Relaxed crystal structures

CaNi2(VO)2(PO4)4 (Pmc21), relaxed in r2SCAN+U:
{"group": "Pmc2_1", "cell": {"a": 6.307, "b": 7.772, "c": 13.703}, "sites": [["Ca", "2a", 0, 0.0893, 0.0037], ["Ni", "4c", 0.2532, 0.2577, 0.2197], ["V", "2a", 0, 0.4089, 0.6015], ["V", "2b", 0.5, 0.0895, 0.8324], ["P", "2a", 0, 0.0912, 0.7718], ["P", "2a", 0, 0.3299, 0.4122], ["P", "2b", 0.5, 0.1783, 0.0163], ["P", "2b", 0.5, 0.4, 0.661], ["O", "2a", 0, 0.077, 0.2133], ["O", "2a", 0, 0.2001, 0.4993], ["O", "2a", 0, 0.245, 0.7045], ["O", "2a", 0, 0.4104, 0.1662], ["O", "2a", 0, 0.4988, 0.9792], ["O", "2b", 0.5, 0.0004, 0.4587], ["O", "2b", 0.5, 0.0899, 0.2668], ["O", "2b", 0.5, 0.2481, 0.7344], ["O", "2b", 0.5, 0.2976, 0.9282], ["O", "2b", 0.5, 0.4257, 0.2117], ["O", "4c", 0.1894, 0.0983, 0.8435], ["O", "4c", 0.2014, 0.3229, 0.3541], ["O", "4c", 0.3002, 0.186, 0.0786], ["O", "4c", 0.3005, 0.3823, 0.5985]]}

GaB4O6N (F-43m), no spin, relaxed in r2SCAN+U:
{"group": "F-43m", "cell": {"a": 7.21}, "sites": [["Ga", "4d", 0.75, 0.75, 0.75], ["B", "16e", 0.1285, 0.1285, 0.1285], ["N", "4a", 0, 0, 0], ["O", "24g", 0.017, 0.25, 0.25]]}

MgNiB8O14 (Amm2), relaxed in r2SCAN+U:
{"group": "Amm2", "cell": {"a": 5.16, "b": 10.837, "c": 6.438}, "sites": [["Ni", "2a", 0, 0, 0.7451], ["Mg", "2b", 0.5, 0, 0.2336], ["B", "4d", 0, 0.1169, 0.1897], ["B", "4e", 0.5, 0.1164, 0.8095], ["B", "8f", 0.2494, 0.2975, -0.0008], ["O", "2a", 0, 0, 0.0728], ["O", "2b", 0.5, 0, 0.9229], ["O", "4d", 0, 0.2208, 0.0237], ["O", "4e", 0.5, 0.2203, 0.977], ["O", "8f", 0.2286, 0.127, 0.3164], ["O", "8f", 0.2718, 0.1279, 0.6841]]}
